Hexagonal Y3CoO6 from first principles

This crystal was built from Y3VO6 (P-62m; itself a randomly generated crystal) by replacing V by Co.

How was it computed?
VASP relaxed the cell in r2SCAN, with PBE PAW potentials (O, Co, Y_sv), a 520 eV cutoff, Gaussian smearing of 0.1 eV. That geometry also served for the hybrid HSE06 (VASP). A copy was also relaxed with PBEsol (VASP) and the machine-learned potential PET-OMat-S.

Computing times, on virtual CPUs of a shared Intel Xeon server
Method | k-points | One run
r2SCAN (VASP) | 6×6×8 | not given
r2SCAN (GPAW) | 6×6×8 | 8.6 min on 8 CPUs
PBEsol (VASP) | 6×6×8 | not given
TPSS (VASP) | 6×6×8 | not given
HSE06 (VASP) | 3×3×5 | not given
PET-OMat-S | n/a | under 1 s on 1 CPU
One run is the wall time to compute the 10-atom cell from scratch, at fixed geometry with those k-points, plus any analysis of its bands, orbitals and charges, which differs between methods.

r2SCAN tends to overstate a metal's moments. The density of states is a broadened average over interpolated bands, and can be 20% or more from the value at the Fermi level itself. The spins were started parallel, and another order may lie lower.

Where are the atoms?
data_Y3CoO6
_symmetry_space_group_name_H-M 'P-62m'
_symmetry_Int_Tables_number 189
_cell_length_a 6.717
_cell_length_b 6.717
_cell_length_c 4.303
_cell_angle_alpha 90
_cell_angle_beta 90
_cell_angle_gamma 120
loop_
_atom_site_label
_atom_site_fract_x
_atom_site_fract_y
_atom_site_fract_z
O1 0 0 0.5
O2 0 0.2734 0
O3 0.3333 0.6667 0.5
Co1 0 0 0
Y1 0 0.3495 0.5

What is known of its stability?
At 0 K, PET-OMat-S finds it unstable, with imaginary vibration at the zone centre (down to 106i cm⁻¹).

What does the calculation predict?
Method | Formation energy (eV/atom) | Spin moment per atom (μB) | Volume per atom (Å³) | Density of states at E_F (states/eV per atom)
r2SCAN | −3.005 | 0.40 | 16.82 | 0.56
HSE06 | n/a | 0.32 | n/a | n/a
PBEsol | −2.759 | 0.33 | 16.48 | 0.58
PET-OMat-S | n/a | n/a | 17.04 | n/a

It has no band gap in r2SCAN, and the states at the Fermi level are mainly Co d.